Relaxed surfaces of SnTiO4 (Cmmm)

Miller indices refer to the conventional cell with roughly a = 6.6 Å, b = 6.6 Å, c = 3.1 Å. A slab's termination, or an adsorbate's site, needn't be the most stable one. Unless it was free, the lattice is the bulk crystal's, which may come from another functional.

A (010) slab (20 O, 5 Sn and 5 Ti atoms), relaxed in r2SCAN with the first 16 atoms held:
30
Lattice="3.0713 0 0 0 6.6187 0 0 0 30.4726" pbc="T T F"
Sn 0 0 11.915
O 1.536 1.345 11.915
Ti 1.536 3.309 11.915
O 1.536 5.274 11.915
O 0 3.309 13.157
O 0 0 13.993
Ti 1.536 0 15.236
O 1.536 1.965 15.236
Sn 0 3.309 15.236
O 1.536 4.654 15.236
O 0 0 16.479
O 0 3.309 17.315
Sn 0 0 18.558
O 1.536 1.345 18.558
Ti 1.536 3.309 18.558
O 1.536 5.274 18.558
O 0 0 7.41
Ti 1.536 0 8.442
O 1.536 2.034 8.366
O 1.536 4.585 8.366
Sn 0 3.309 8.67
O 0 0 9.862
O 0 3.309 10.661
O 0 3.309 19.812
O 0 0 20.611
Sn 0 3.309 21.802
Ti 1.536 0 22.03
O 1.536 2.034 22.107
O 1.536 4.585 22.107
O 0 0 23.063

A (110) slab (12 O, 3 Sn and 3 Ti atoms), relaxed in r2SCAN with the first 6 atoms held:
18
Lattice="3.0713 0 0 0 4.6889 0 0 0 28.2518" pbc="T T F"
O 0 1.473 12.039
Ti 1.536 2.353 12.916
O 0 3.234 13.793
O 1.536 0.966 14.308
Sn 0 0.018 15.26
O 1.536 3.757 16.213
O 0 1.727 7.346
Ti 1.536 2.249 8.259
O 0 3.405 9.035
O 1.536 1.039 9.661
Sn 0 4.683 10.575
O 1.536 3.751 11.534
O 0 1.476 16.753
Ti 1.536 2.364 17.614
O 0 3.292 18.459
O 1.536 1.109 19.089
Sn 0 4.662 19.965
O 1.536 4.071 21.049

A (130) slab (20 O, 5 Sn and 5 Ti atoms), relaxed in r2SCAN with the first 12 atoms held:
30
Lattice="3.0713 0 0 0 10.469 0 0 0 25.7555" pbc="T T F"
Ti 1.536 1.054 10.927
O 1.536 9.66 11.55
O 0 4.852 11.848
Sn 0 8.385 11.977
O 0 1.448 12.105
O 1.536 7.11 12.403
Ti 1.536 5.246 13.027
O 1.536 3.383 13.65
O 0 9.044 13.948
Sn 0 2.108 14.077
O 0 5.641 14.205
O 1.536 0.833 14.503
O 1.536 1.211 7.111
O 0 7.005 7.708
Sn 0 0.149 7.774
O 1.536 9.253 8.052
Ti 1.536 7.392 8.662
O 1.536 5.326 9.22
O 0 0.716 9.75
Sn 0 4.262 9.917
O 0 7.701 10.059
O 1.536 2.934 10.174
Ti 1.536 9.55 15.241
O 0 2.795 16.007
Sn 0 6.306 16.08
O 1.536 7.558 16.051
O 0 9.823 16.267
O 1.536 5.129 16.847
Ti 1.536 3.261 17.29
O 0 3.223 18.343

A (100) slab (20 O, 5 Sn and 5 Ti atoms), relaxed in r2SCAN with the first 16 atoms held:
30
Lattice="3.0713 0 0 0 6.6435 0 0 0 30.6264" pbc="T T F"
Ti 1.536 0 12.004
O 0 1.243 12.004
Sn 0 3.322 12.004
O 0 5.401 12.004
O 1.536 3.322 13.348
O 1.536 0 13.969
Sn 0 0 15.313
O 0 2.079 15.313
Ti 1.536 3.322 15.313
O 0 4.565 15.313
O 1.536 0 16.658
O 1.536 3.322 17.278
Ti 1.536 0 18.623
O 0 1.243 18.623
Sn 0 3.322 18.623
O 0 5.401 18.623
O 1.536 0 7.356
Sn 0 0 8.566
O 0 2.137 8.597
O 0 4.507 8.597
Ti 1.536 3.322 8.809
O 1.536 0 10.068
O 1.536 3.322 10.646
O 1.536 3.322 19.98
O 1.536 0 20.558
Ti 1.536 3.322 21.818
O 0 2.137 22.029
O 0 4.507 22.029
Sn 0 0 22.061
O 1.536 0 23.271
